Relaxed structures from a DFT study of Al substituting for Cu at the metastable form of the coincidence interface of Al-terminated θ-CuAl2(001) with Ta-terminated WC-type TaN(0001)

They can include metastable forms and reference structures, such as a clean host or a free molecule. Learned potentials proposed many of the starting structures, and made any amorphous part.

A periodic cell (Al63Cu30N45Ta60), relaxed in r2SCAN with the first 48 atoms held:
198
Lattice="6.0007 6.0007 0 -12.0015 6.0007 0 -0.606 -0.1212 23.9864" pbc="T T T"
Cu -1.66 2.664 0.039
Cu 0.031 4.351 0.043
Al -8.391 5.079 0.221
Al -3.814 6.517 0.208
Al -0.982 6.486 0.233
Al 1.763 6.913 0.218
Al -7.09 9.76 0.18
Al -3.794 3.675 0.252
Al -6.525 7.131 0.318
Al -4.448 9.22 0.32
Al 0.665 2.027 0.424
Al 2.387 4.179 0.419
Al 4.504 6.298 0.414
Al -0.2 8.895 1.339
N -9.244 5.205 20.308
N -4.458 6.418 20.344
N -7.236 7.208 20.335
N -5.248 9.198 20.336
N -0.849 2.811 20.407
N -3.647 3.6 20.357
N -6.449 4.395 20.377
N 1.171 4.793 20.398
N -1.64 5.608 20.356
N -12.043 5.995 20.354
N 3.167 6.791 20.399
N 0.359 7.603 20.383
N -10.034 8.004 20.353
N -2.434 8.411 20.378
N -8.046 10.007 20.364
Ta -4.007 1.992 21.831
Ta -2.058 4.021 21.84
Ta -4.83 4.807 21.794
Ta -7.667 5.622 21.779
Ta -0.032 5.969 21.827
Ta -10.415 6.375 21.762
Ta -2.847 6.792 21.793
Ta -8.406 8.381 21.798
Ta -3.663 9.628 21.781
Ta -6.42 10.367 21.802
Ta -1.217 1.165 21.878
Ta 0.796 3.179 21.876
Ta 2.786 5.175 21.927
Ta -5.641 7.603 21.858
Ta -0.816 8.777 21.917
Cu -6.507 4.689 23.848
Cu -2.725 8.471 23.845
Cu -11.469 5.581 23.948
Cu -9.609 7.434 23.943
Cu -8.201 8.43 1.935
Cu -5.775 10.858 1.907
Cu -2.826 2.005 1.966
Cu 0.648 5.518 1.978
Cu -5.301 5.297 2.054
Cu -2.584 8.024 2.056
Al -1.357 4.019 2.452
Al -9.664 6.301 2.451
Al -0.569 1.168 2.98
Al 1.491 3.228 2.986
Al -7.704 4.376 3.202
Al -4.523 9.136 3.221
Al -3.25 5.972 3.318
Al -6.45 7.217 3.252
Al -7.664 10.318 3.291
Al -4.538 3.2 3.371
Al 2.509 6.157 3.373
Al -0.503 7.274 3.389
Cu -5.511 11.176 4.243
Cu 0.436 5.2 4.344
Cu -8.524 8.149 4.279
Cu -2.523 2.219 4.359
Cu -5.527 5.216 4.41
Cu -2.532 8.22 4.452
Al -10.545 7.185 5.058
Al -0.499 3.179 5.272
Al -6.544 9.138 5.433
Al 2.463 4.211 5.55
Al 4.435 6.141 5.491
Al -4.555 7.24 5.546
Al -6.518 3.188 5.577
Al -3.37 4.235 5.647
Al -7.599 6.101 5.597
Al 1.439 7.294 5.646
Al -3.502 10.236 5.567
Al -1.614 6.202 5.669
Cu -8.738 8.117 6.712
Cu -5.546 11.288 6.68
Cu -2.354 2.119 6.829
Cu -5.434 5.189 6.769
Cu 0.425 5.172 6.76
Cu -2.618 8.264 6.99
Al 0.493 1.794 7.297
Al -5.027 8.941 7.617
Al -7.691 10.237 7.741
Al -0.411 7.446 7.785
Al -9.368 5.96 7.917
Al -4.278 3.184 7.994
Al -3.299 6.101 8.011
Al -7.211 4.099 8.105
Al 2.274 6.377 8.118
Al -6.669 6.957 8.085
Al -1.367 3.864 8.224
Al 1.701 3.739 8.441
Al -1.259 0.828 8.847
Cu -8.497 8.233 9.139
Cu -3.35 9.713 9.083
Cu -5.599 10.922 9.061
Cu -5.191 5.082 9.161
Cu 0.102 5.596 9.154
Al -7.893 10.138 10.734
Al -0.877 2.828 10.814
Al -3.722 3.624 10.765
Al -1.697 5.574 10.803
Al -4.415 6.513 10.844
Al -7.171 7.126 10.823
Al 0.343 7.555 10.759
Al -10.212 7.958 10.847
Al -5.182 9.215 10.825
Al -6.663 4.387 10.864
Al 1.299 4.685 10.945
Al -9.41 5.353 10.851
Al 3.101 6.817 10.877
Al -2.414 8.358 10.87
Cu -0.146 0.188 11.017
Ta -4.054 1.993 13.089
Ta 0.749 3.195 13.132
Ta -2.053 3.994 13.082
Ta -4.85 4.8 13.116
Ta 2.78 5.199 13.123
Ta -7.652 5.612 13.098
Ta -0.037 5.983 13.132
Ta -10.441 6.412 13.147
Ta -2.835 6.791 13.118
Ta -5.638 7.611 13.094
Ta -8.44 8.416 13.106
Ta -0.833 8.791 13.103
Ta -3.629 9.608 13.145
Ta -6.426 10.404 13.122
Ta -1.254 1.212 13.17
N -0.857 2.814 14.601
N -3.658 3.605 14.569
N -6.453 4.406 14.572
N 1.159 4.804 14.595
N -9.249 5.213 14.589
N -1.647 5.602 14.579
N -12.057 6.015 14.591
N -4.45 6.411 14.575
N 3.145 6.808 14.598
N -7.249 7.218 14.567
N 0.353 7.598 14.581
N -10.045 8.02 14.589
N -2.439 8.401 14.579
N -5.241 9.213 14.58
N -8.043 10.011 14.584
Ta -1.247 1.206 16.039
Ta -4.046 2.001 16.024
Ta 0.756 3.206 16.035
Ta -2.046 4.002 16.022
Ta -4.843 4.801 16.012
Ta 2.757 5.204 16.035
Ta -7.64 5.604 16.01
Ta -0.042 6 16.027
Ta -10.444 6.408 16.022
Ta -2.841 6.8 16.018
Ta -5.641 7.604 16.01
Ta -8.441 8.407 16.015
Ta -0.84 8.8 16.019
Ta -3.639 9.602 16.016
Ta -6.442 10.406 16.02
N -0.846 2.807 17.49
N -3.645 3.602 17.474
N -6.444 4.4 17.467
N 1.157 4.805 17.491
N -9.242 5.205 17.459
N -1.643 5.603 17.476
N -12.05 6.008 17.474
N -4.445 6.404 17.464
N 3.154 6.805 17.491
N -7.242 7.206 17.459
N 0.357 7.604 17.481
N -10.046 8.012 17.472
N -2.438 8.403 17.47
N -5.244 9.204 17.462
N -8.047 10.009 17.474
Ta -1.241 1.203 18.95
Ta -4.041 1.997 18.938
Ta 0.759 3.202 18.948
Ta -2.04 4 18.933
Ta -4.841 4.798 18.919
Ta -7.637 5.598 18.904
Ta -0.037 6.001 18.938
Ta -10.442 6.404 18.906
Ta -2.838 6.802 18.919
Ta -5.64 7.601 18.912
Ta -8.44 8.403 18.915
Ta -0.838 8.8 18.941
Ta -3.637 9.599 18.907
Ta -6.442 10.402 18.917
Ta 2.76 5.201 18.951

A periodic cell (Al62Cu31N45Ta60), relaxed in r2SCAN with the first 48 atoms held:
198
Lattice="6.0007 6.0007 0 -12.0015 6.0007 0 -0.606 -0.1212 23.9864" pbc="T T T"
Cu -1.66 2.664 0.039
Cu 0.031 4.351 0.043
Al -8.391 5.079 0.221
Al -3.814 6.517 0.208
Al -0.982 6.486 0.233
Al 1.763 6.913 0.218
Al -7.09 9.76 0.18
Al -3.794 3.675 0.252
Al -6.525 7.131 0.318
Al -4.448 9.22 0.32
Al 0.665 2.027 0.424
Al 2.387 4.179 0.419
Al 4.504 6.298 0.414
Al -0.2 8.895 1.339
N -9.244 5.205 20.308
N -4.458 6.418 20.344
N -7.236 7.208 20.335
N -5.248 9.198 20.336
N -0.849 2.811 20.407
N -3.647 3.6 20.357
N -6.449 4.395 20.377
N 1.171 4.793 20.398
N -1.64 5.608 20.356
N -12.043 5.995 20.354
N 3.167 6.791 20.399
N 0.359 7.603 20.383
N -10.034 8.004 20.353
N -2.434 8.411 20.378
N -8.046 10.007 20.364
Ta -4.007 1.992 21.831
Ta -2.058 4.021 21.84
Ta -4.83 4.807 21.794
Ta -7.667 5.622 21.779
Ta -0.032 5.969 21.827
Ta -10.415 6.375 21.762
Ta -2.847 6.792 21.793
Ta -8.406 8.381 21.798
Ta -3.663 9.628 21.781
Ta -6.42 10.367 21.802
Ta -1.217 1.165 21.878
Ta 0.796 3.179 21.876
Ta 2.786 5.175 21.927
Ta -5.641 7.603 21.858
Ta -0.816 8.777 21.917
Cu -6.507 4.689 23.848
Cu -2.725 8.471 23.845
Cu -11.469 5.581 23.948
Cu -9.609 7.434 23.943
Cu -5.767 10.868 1.913
Cu -2.813 2.013 1.978
Cu 0.655 5.518 1.983
Cu -8.223 8.443 1.951
Cu -5.292 5.311 2.053
Cu -2.585 8.027 2.06
Al -1.33 4.007 2.484
Al -9.665 6.327 2.511
Al -0.548 1.188 3.002
Al 1.491 3.227 3.018
Al -7.694 4.387 3.21
Al -4.52 9.154 3.235
Al -3.23 5.971 3.329
Al -6.47 7.231 3.257
Al -7.65 10.336 3.298
Al -4.524 3.21 3.378
Al 2.511 6.176 3.391
Al -0.494 7.277 3.398
Cu -5.467 11.237 4.242
Cu 0.435 5.191 4.346
Cu -8.546 8.172 4.314
Cu -2.49 2.247 4.383
Cu -5.517 5.239 4.404
Cu -2.525 8.229 4.454
Al -10.543 7.225 5.296
Al -0.459 3.184 5.42
Al -6.525 9.192 5.44
Al 4.471 6.186 5.501
Al -4.561 7.272 5.541
Al -6.507 3.204 5.578
Al 2.498 4.262 5.569
Al -7.586 6.125 5.612
Al -3.469 10.257 5.579
Al -3.369 4.246 5.669
Al -1.612 6.219 5.697
Al 1.46 7.33 5.664
Cu 0.46 5.247 6.746
Cu -8.603 8.188 6.731
Cu -5.515 11.265 6.67
Cu -5.436 5.215 6.761
Cu -2.361 2.141 6.888
Cu -2.606 8.293 6.987
Al 0.13 1.606 7.564
Al -5.033 8.959 7.628
Al -0.425 7.448 7.819
Al -7.685 10.35 7.779
Al -9.383 6.081 7.945
Al -4.317 3.197 7.989
Al -3.388 6.199 8.021
Al -1.477 4.102 8.053
Al -7.235 4.152 8.065
Al 2.271 6.381 8.139
Al -6.665 6.98 8.104
Al 1.609 3.62 8.323
Cu -1.483 0.622 8.984
Cu -5.526 11.007 9.049
Cu 0.134 5.562 9.149
Cu -3.342 9.738 9.067
Cu -5.222 5.092 9.159
Cu -8.462 8.329 9.159
Al -0.861 2.75 10.74
Al 0.341 7.531 10.749
Al -7.856 10.248 10.713
Al -3.748 3.622 10.76
Al -1.67 5.533 10.782
Al -4.419 6.511 10.84
Al -7.171 7.124 10.818
Al -10.194 7.933 10.822
Al -5.201 9.231 10.81
Al -6.681 4.381 10.855
Al 1.33 4.639 10.913
Al -9.403 5.333 10.862
Al 3.081 6.827 10.876
Al -2.422 8.347 10.853
Cu -0.1 0.2 11.029
Ta -4.059 1.989 13.088
Ta 0.747 3.185 13.116
Ta -2.052 3.979 13.069
Ta -4.851 4.795 13.109
Ta 2.776 5.192 13.114
Ta -7.652 5.608 13.095
Ta -0.037 5.971 13.122
Ta -10.437 6.408 13.145
Ta -2.833 6.779 13.105
Ta -5.636 7.609 13.088
Ta -8.439 8.416 13.095
Ta -0.833 8.784 13.094
Ta -3.628 9.599 13.141
Ta -6.425 10.399 13.117
Ta -1.256 1.205 13.159
N -0.858 2.807 14.591
N -3.657 3.599 14.563
N -6.453 4.401 14.567
N 1.155 4.796 14.586
N -9.248 5.207 14.585
N -1.646 5.592 14.57
N -12.057 6.012 14.585
N -4.448 6.406 14.569
N 3.143 6.803 14.59
N -7.25 7.216 14.561
N 0.351 7.591 14.575
N -10.044 8.017 14.582
N -2.438 8.393 14.572
N -5.24 9.209 14.577
N -8.043 10.008 14.578
Ta -1.248 1.202 16.033
Ta -4.047 1.996 16.019
Ta 0.756 3.202 16.029
Ta -2.047 3.998 16.016
Ta -4.843 4.797 16.008
Ta 2.756 5.2 16.029
Ta -7.64 5.601 16.006
Ta -0.043 5.995 16.021
Ta -10.444 6.404 16.019
Ta -2.841 6.795 16.012
Ta -5.641 7.601 16.006
Ta -8.441 8.404 16.01
Ta -0.841 8.796 16.014
Ta -3.638 9.598 16.013
Ta -6.442 10.403 16.016
N -0.846 2.804 17.485
N -3.645 3.599 17.471
N -6.444 4.397 17.464
N 1.156 4.802 17.486
N -9.242 5.202 17.456
N -1.643 5.599 17.472
N -12.05 6.006 17.471
N -4.444 6.401 17.461
N 3.154 6.802 17.487
N -7.242 7.204 17.456
N 0.356 7.601 17.477
N -10.046 8.01 17.468
N -2.438 8.4 17.466
N -5.244 9.202 17.459
N -8.047 10.007 17.47
Ta -1.242 1.201 18.947
Ta -4.041 1.996 18.936
Ta 0.758 3.201 18.945
Ta -2.041 3.999 18.93
Ta -4.842 4.797 18.917
Ta 2.76 5.2 18.948
Ta -7.637 5.597 18.903
Ta -0.037 6 18.935
Ta -10.443 6.403 18.904
Ta -2.838 6.8 18.917
Ta -5.64 7.599 18.91
Ta -8.44 8.402 18.913
Ta -0.838 8.798 18.939
Ta -3.637 9.598 18.905
Ta -6.442 10.401 18.915

A periodic cell (Al63Cu30N45Ta60), relaxed in r2SCAN with the first 48 atoms held:
198
Lattice="6.0007 6.0007 0 -12.0015 6.0007 0 -0.606 -0.1212 23.9864" pbc="T T T"
Cu -1.66 2.664 0.039
Cu 0.031 4.351 0.043
Al -8.391 5.079 0.221
Al -3.814 6.517 0.208
Al -0.982 6.486 0.233
Al 1.763 6.913 0.218
Al -7.09 9.76 0.18
Al -3.794 3.675 0.252
Al -6.525 7.131 0.318
Al -4.448 9.22 0.32
Al 0.665 2.027 0.424
Al 2.387 4.179 0.419
Al 4.504 6.298 0.414
Al -0.2 8.895 1.339
N -9.244 5.205 20.308
N -4.458 6.418 20.344
N -7.236 7.208 20.335
N -5.248 9.198 20.336
N -0.849 2.811 20.407
N -3.647 3.6 20.357
N -6.449 4.395 20.377
N 1.171 4.793 20.398
N -1.64 5.608 20.356
N -12.043 5.995 20.354
N 3.167 6.791 20.399
N 0.359 7.603 20.383
N -10.034 8.004 20.353
N -2.434 8.411 20.378
N -8.046 10.007 20.364
Ta -4.007 1.992 21.831
Ta -2.058 4.021 21.84
Ta -4.83 4.807 21.794
Ta -7.667 5.622 21.779
Ta -0.032 5.969 21.827
Ta -10.415 6.375 21.762
Ta -2.847 6.792 21.793
Ta -8.406 8.381 21.798
Ta -3.663 9.628 21.781
Ta -6.42 10.367 21.802
Ta -1.217 1.165 21.878
Ta 0.796 3.179 21.876
Ta 2.786 5.175 21.927
Ta -5.641 7.603 21.858
Ta -0.816 8.777 21.917
Cu -6.507 4.689 23.848
Cu -2.725 8.471 23.845
Cu -11.469 5.581 23.948
Cu -9.609 7.434 23.943
Cu -8.248 8.472 1.947
Cu -5.773 10.908 1.922
Cu -2.827 2.031 1.959
Cu -5.28 5.338 2.034
Cu 0.651 5.529 1.975
Cu -2.591 8.042 2.048
Al -1.296 3.993 2.457
Al -9.678 6.361 2.525
Al -0.55 1.206 2.991
Al 1.471 3.243 3.039
Al -7.689 4.437 3.2
Al -6.467 7.277 3.216
Al -4.503 9.229 3.224
Al 4.311 4.399 3.261
Al -3.196 5.979 3.305
Al -4.534 3.233 3.354
Al 2.494 6.221 3.384
Al -0.486 7.291 3.38
Cu -2.453 2.313 4.315
Cu 0.434 5.219 4.343
Cu -8.586 8.167 4.291
Cu -5.474 11.307 4.264
Cu -5.514 5.283 4.373
Cu -2.517 8.288 4.414
Al -4.562 7.333 5.432
Al -6.58 9.249 5.357
Al -6.479 3.246 5.524
Al -0.413 3.203 5.512
Al 4.472 6.237 5.535
Al -10.583 7.294 5.507
Al -3.379 4.34 5.602
Al 2.483 4.274 5.58
Al -7.58 6.178 5.597
Al 1.429 7.334 5.64
Al -3.471 10.343 5.575
Al -1.595 6.274 5.675
Cu -2.439 2.262 6.692
Cu -5.386 5.324 6.726
Cu -8.563 8.238 6.715
Cu -5.54 11.298 6.703
Cu 0.462 5.26 6.752
Cu -2.588 8.356 6.895
Al -5.141 8.943 7.462
Al -7.663 10.333 7.827
Al -4.435 3.242 7.888
Al -7.205 4.294 7.902
Al -0.469 7.474 7.857
Al -1.564 4.305 7.965
Al -9.473 6.22 7.981
Al -0.386 1.201 8.14
Al 1.402 3.325 8.135
Al 2.428 6.258 8.056
Al -3.451 6.382 8.066
Al -6.717 7 8.112
Cu -2.468 2.251 9.02
Al -3.278 9.453 9.014
Cu 0.186 5.566 9.118
Cu -5.392 10.863 9.057
Cu -5.261 5.151 9.155
Cu -8.522 8.336 9.16
Al -3.7 3.572 10.745
Al -7.868 10.142 10.749
Al -0.874 2.778 10.802
Al -6.721 4.313 10.816
Al -1.629 5.508 10.812
Al -4.386 6.528 10.839
Al -7.167 7.08 10.793
Al 0.39 7.487 10.78
Al -10.264 7.899 10.796
Al 1.346 4.623 10.876
Al -9.455 5.327 10.88
Al 3.192 6.766 10.855
Al -5.242 9.219 10.896
Cu -0.134 0.128 10.964
Al -2.334 8.209 10.956
Ta -4.05 1.975 13.094
Ta 0.753 3.185 13.114
Ta -2.048 3.974 13.093
Ta -4.849 4.779 13.099
Ta 2.771 5.184 13.111
Ta -7.654 5.591 13.084
Ta -0.036 5.969 13.142
Ta -2.834 6.757 13.137
Ta -5.641 7.586 13.094
Ta -8.446 8.401 13.089
Ta -0.826 8.773 13.121
Ta -3.624 9.582 13.146
Ta -6.434 10.392 13.138
Ta -1.244 1.189 13.153
Ta -10.446 6.403 13.151
N -0.854 2.801 14.593
N -3.659 3.594 14.571
N -6.451 4.395 14.569
N 1.16 4.791 14.59
N -9.252 5.199 14.584
N -1.642 5.587 14.589
N -12.054 6.001 14.596
N -4.454 6.392 14.577
N 3.147 6.794 14.591
N -7.255 7.205 14.561
N 0.353 7.584 14.589
N -10.046 8.011 14.583
N -2.438 8.384 14.59
N -5.245 9.199 14.58
N -8.048 9.996 14.579
Ta -1.246 1.195 16.034
Ta -4.045 1.991 16.023
Ta 0.756 3.196 16.031
Ta -2.045 3.991 16.023
Ta -4.844 4.79 16.012
Ta 2.757 5.194 16.031
Ta -7.642 5.594 16.006
Ta -0.04 5.989 16.031
Ta -10.444 6.397 16.021
Ta -2.842 6.789 16.025
Ta -5.643 7.593 16.009
Ta -8.442 8.396 16.011
Ta -0.84 8.79 16.024
Ta -3.639 9.591 16.016
Ta -6.443 10.395 16.021
N -0.845 2.799 17.488
N -3.645 3.594 17.475
N -6.444 4.394 17.467
N 1.158 4.797 17.49
N -9.242 5.198 17.457
N -1.643 5.595 17.479
N -12.05 6.002 17.473
N -4.446 6.397 17.466
N 3.155 6.798 17.489
N -7.243 7.199 17.457
N 0.357 7.597 17.483
N -10.046 8.006 17.47
N -2.439 8.396 17.473
N -5.244 9.197 17.462
N -8.048 10.002 17.472
Ta -1.241 1.199 18.948
Ta -4.041 1.994 18.938
Ta 0.759 3.198 18.946
Ta -2.04 3.996 18.933
Ta -4.842 4.795 18.919
Ta 2.761 5.197 18.949
Ta -7.637 5.595 18.904
Ta -0.036 5.997 18.939
Ta -10.442 6.4 18.905
Ta -2.838 6.798 18.921
Ta -5.64 7.597 18.912
Ta -8.44 8.4 18.914
Ta -0.838 8.796 18.942
Ta -3.637 9.596 18.907
Ta -6.442 10.398 18.917

A periodic cell (Al63Cu30N45Ta60), relaxed in r2SCAN with the first 48 atoms held:
198
Lattice="6.0007 6.0007 0 -12.0015 6.0007 0 -0.606 -0.1212 23.9864" pbc="T T T"
Cu -1.66 2.664 0.039
Cu 0.031 4.351 0.043
Al -8.391 5.079 0.221
Al -3.814 6.517 0.208
Al -0.982 6.486 0.233
Al 1.763 6.913 0.218
Al -7.09 9.76 0.18
Al -3.794 3.675 0.252
Al -6.525 7.131 0.318
Al -4.448 9.22 0.32
Al 0.665 2.027 0.424
Al 2.387 4.179 0.419
Al 4.504 6.298 0.414
Al -0.2 8.895 1.339
N -9.244 5.205 20.308
N -4.458 6.418 20.344
N -7.236 7.208 20.335
N -5.248 9.198 20.336
N -0.849 2.811 20.407
N -3.647 3.6 20.357
N -6.449 4.395 20.377
N 1.171 4.793 20.398
N -1.64 5.608 20.356
N -12.043 5.995 20.354
N 3.167 6.791 20.399
N 0.359 7.603 20.383
N -10.034 8.004 20.353
N -2.434 8.411 20.378
N -8.046 10.007 20.364
Ta -4.007 1.992 21.831
Ta -2.058 4.021 21.84
Ta -4.83 4.807 21.794
Ta -7.667 5.622 21.779
Ta -0.032 5.969 21.827
Ta -10.415 6.375 21.762
Ta -2.847 6.792 21.793
Ta -8.406 8.381 21.798
Ta -3.663 9.628 21.781
Ta -6.42 10.367 21.802
Ta -1.217 1.165 21.878
Ta 0.796 3.179 21.876
Ta 2.786 5.175 21.927
Ta -5.641 7.603 21.858
Ta -0.816 8.777 21.917
Cu -6.507 4.689 23.848
Cu -2.725 8.471 23.845
Cu -11.469 5.581 23.948
Cu -9.609 7.434 23.943
Cu -5.799 10.904 1.93
Cu -2.84 2.011 1.959
Cu -5.312 5.344 2.046
Cu 0.636 5.533 1.977
Cu -8.266 8.463 1.958
Cu -2.615 8.042 2.058
Al -1.315 3.978 2.464
Al -9.69 6.338 2.538
Al -0.577 1.185 2.993
Al 1.46 3.23 3.035
Al -7.717 4.39 3.195
Al -4.564 9.182 3.229
Al -3.243 5.973 3.33
Al -6.517 7.256 3.263
Al -7.672 10.323 3.34
Al -4.553 3.224 3.353
Al 2.496 6.172 3.383
Al -0.517 7.294 3.393
Cu -2.502 2.281 4.322
Cu 0.395 5.194 4.33
Cu -8.632 8.133 4.323
Cu -5.5 11.277 4.275
Cu -5.569 5.249 4.387
Cu -2.568 8.249 4.443
Al -0.482 3.184 5.505
Al 4.422 6.207 5.514
Al -10.646 7.272 5.541
Al -4.598 7.278 5.531
Al -6.596 9.153 5.489
Al -6.548 3.208 5.573
Al 2.424 4.22 5.601
Al -3.437 4.296 5.617
Al -7.644 6.123 5.597
Al 1.381 7.304 5.627
Al -3.531 10.271 5.556
Al -1.654 6.243 5.683
Cu -2.495 2.21 6.701
Cu -5.474 5.21 6.738
Cu 0.394 5.251 6.735
Cu -5.609 11.247 6.694
Cu -8.641 8.165 6.79
Cu -2.628 8.316 6.959
Al -5.001 8.977 7.628
Al -7.728 10.373 7.769
Al -4.512 3.197 7.904
Al -9.47 5.944 7.859
Al -0.514 7.393 7.873
Al -1.617 4.261 7.968
Al -3.485 6.293 8.026
Al -6.622 6.989 8.002
Al 1.187 3.296 8.094
Al -7.247 4.138 8.063
Al 2.348 6.227 8.077
Al -0.483 1.152 8.182
Cu -2.562 2.239 9.026
Cu 0.148 5.492 9.139
Cu -3.317 9.7 9.124
Cu -5.589 10.9 9.078
Cu -5.295 5.162 9.164
Al -8.575 8.272 9.191
Al -7.78 10.24 10.744
Al 1.545 1.862 10.84
Al -0.945 2.858 10.784
Al -3.715 3.591 10.763
Al 1.416 4.575 10.847
Al -9.365 5.399 10.838
Al -1.635 5.558 10.82
Al -4.318 6.469 10.849
Al -6.974 6.974 10.768
Al 0.381 7.481 10.762
Al -5.158 9.203 10.829
Al -6.669 4.287 10.853
Al 3.179 6.789 10.872
Al -2.383 8.305 10.875
Cu -0.194 0.163 10.986
Ta -8.436 8.404 13.046
Ta -4.044 1.982 13.098
Ta 0.754 3.198 13.116
Ta -2.045 3.99 13.095
Ta -4.838 4.787 13.109
Ta 2.783 5.191 13.109
Ta -7.635 5.601 13.086
Ta -0.023 5.976 13.132
Ta -10.431 6.398 13.146
Ta -2.818 6.779 13.129
Ta -5.617 7.598 13.084
Ta -0.82 8.775 13.111
Ta -3.61 9.598 13.137
Ta -6.411 10.392 13.127
Ta -1.238 1.204 13.156
N -7.243 7.215 14.547
N -0.849 2.81 14.595
N -3.651 3.599 14.575
N -6.443 4.398 14.569
N 1.17 4.796 14.589
N -9.237 5.203 14.582
N -1.634 5.598 14.585
N -12.047 6.006 14.589
N -4.441 6.402 14.574
N 3.155 6.799 14.591
N 0.359 7.588 14.586
N -10.034 8.015 14.569
N -2.43 8.394 14.583
N -5.228 9.205 14.575
N -8.036 9.995 14.563
Ta -1.24 1.2 16.033
Ta -4.039 1.994 16.024
Ta 0.764 3.2 16.028
Ta -2.039 3.997 16.024
Ta -4.837 4.795 16.012
Ta 2.765 5.197 16.027
Ta -7.634 5.6 16.003
Ta -0.034 5.994 16.028
Ta -10.437 6.403 16.016
Ta -2.834 6.795 16.021
Ta -5.636 7.599 16.003
Ta -8.435 8.401 16
Ta -0.833 8.795 16.022
Ta -3.632 9.597 16.013
Ta -6.436 10.399 16.014
N -0.841 2.802 17.487
N -3.641 3.598 17.475
N -6.439 4.397 17.466
N 1.163 4.8 17.488
N -9.237 5.202 17.455
N -1.638 5.599 17.477
N -12.045 6.004 17.47
N -4.441 6.401 17.463
N 3.16 6.8 17.488
N -7.239 7.204 17.452
N 0.362 7.6 17.482
N -10.04 8.008 17.465
N -2.434 8.4 17.471
N -5.24 9.2 17.459
N -8.043 10.004 17.467
Ta -1.239 1.2 18.947
Ta -4.038 1.995 18.937
Ta 0.762 3.2 18.945
Ta -2.038 3.998 18.933
Ta -4.839 4.797 18.918
Ta 2.763 5.199 18.948
Ta -7.635 5.597 18.902
Ta -0.034 5.999 18.938
Ta -10.44 6.402 18.903
Ta -2.836 6.8 18.92
Ta -5.638 7.599 18.91
Ta -8.438 8.401 18.91
Ta -0.835 8.798 18.941
Ta -3.635 9.598 18.905
Ta -6.44 10.4 18.914
